Relaxed surfaces of Ir4Sb3Sn (Pmmn)

Miller indices refer to the conventional cell with roughly a = 4.0 Å, b = 5.6 Å, c = 13.9 Å. A slab's termination, or an adsorbate's site, needn't be the most stable one. Unless it was free, the lattice is the bulk crystal's, which may come from another functional.

A (001) slab (8 Ir, 6 Sb and 2 Sn atoms), relaxed in RPBE:
16
Lattice="4.0852 0 0 0 5.6204 0 0 0 27.278" pbc="T T F"
Sb 1.021 1.405 7.26
Ir 3.064 0.028 8.504
Ir 3.064 2.782 8.504
Sb 1.021 4.215 9.443
Sb 3.064 1.405 10.768
Ir 1.021 2.835 11.821
Ir 1.021 5.595 11.821
Sn 3.064 4.215 13.098
Sn 1.021 1.405 14.18
Ir 3.064 0.025 15.457
Ir 3.064 2.785 15.457
Sb 1.021 4.215 16.51
Sb 3.064 1.405 17.835
Ir 1.021 2.839 18.773
Ir 1.021 5.592 18.773
Sb 3.064 4.215 20.018

A (001) slab with H added as an adsorbate (1 H, 16 Ir, 12 Sb and 4 Sn atoms), relaxed in RPBE with the first 16 atoms held:
33
Lattice="4.0852 5.6204 0 -4.0852 5.6204 0 0 0 27.278" pbc="T T F"
Sb 1.021 1.405 6.01
Sb 1.021 7.026 6.01
Ir -1.021 2.782 7.254
Ir -1.021 5.649 7.254
Ir 3.064 5.649 7.254
Ir -1.021 8.402 7.254
Sb -3.064 4.215 8.193
Sb 1.021 4.215 8.193
Sb -1.021 1.405 9.518
Sb -1.021 7.026 9.518
Ir 1.021 2.835 10.571
Ir -3.064 5.595 10.571
Ir 1.021 5.595 10.571
Ir 1.021 8.456 10.571
Sn -1.021 4.215 11.848
Sn 3.064 4.215 11.848
Sn -3.063 7.026 12.934
Sn 1.021 7.026 12.93
Ir -1.032 2.783 14.213
Ir -1.011 5.647 14.215
Ir 3.053 5.647 14.213
Ir -1.011 8.404 14.215
Sb -3.064 4.249 15.256
Sb 1.021 4.182 15.256
Sb -0.999 7.026 16.582
Sb 3.05 7.026 16.577
Ir 1.027 5.555 17.503
Ir 1.027 8.496 17.503
Ir 1.024 2.814 17.649
Ir -3.062 5.617 17.649
H -3.061 7.026 18.74
Sb -1.017 4.217 18.824
Sb -1.017 9.834 18.824

A (001) slab with S added as an adsorbate (16 Ir, 1 S, 12 Sb and 4 Sn atoms), relaxed in RPBE with the first 16 atoms held:
33
Lattice="4.0852 5.6204 0 -4.0852 5.6204 0 0 0 27.278" pbc="T T F"
Sb 1.021 1.405 6.01
Sb 1.021 7.026 6.01
Ir -1.021 2.782 7.254
Ir -1.021 5.649 7.254
Ir 3.064 5.649 7.254
Ir -1.021 8.402 7.254
Sb -3.064 4.215 8.193
Sb 1.021 4.215 8.193
Sb -1.021 1.405 9.518
Sb -1.021 7.026 9.518
Ir 1.021 2.835 10.571
Ir -3.064 5.595 10.571
Ir 1.021 5.595 10.571
Ir 1.021 8.456 10.571
Sn -1.021 4.215 11.848
Sn 3.064 4.215 11.848
Sn 1.021 1.406 12.936
Sn 1.021 7.025 12.924
Ir -1.044 2.786 14.208
Ir -1 5.645 14.208
Ir 3.043 5.645 14.208
Ir -0.999 8.407 14.208
Sb -3.064 4.242 15.285
Sb 1.021 4.19 15.283
Sb -0.982 7.025 16.563
Sb 3.025 7.025 16.563
Ir 1.021 5.562 17.571
Ir 1.021 8.486 17.571
Ir 1.021 2.802 17.654
Ir -3.064 5.625 17.661
Sb -1.021 4.214 18.886
Sb 3.063 4.214 18.886
S 1.021 1.407 19.509
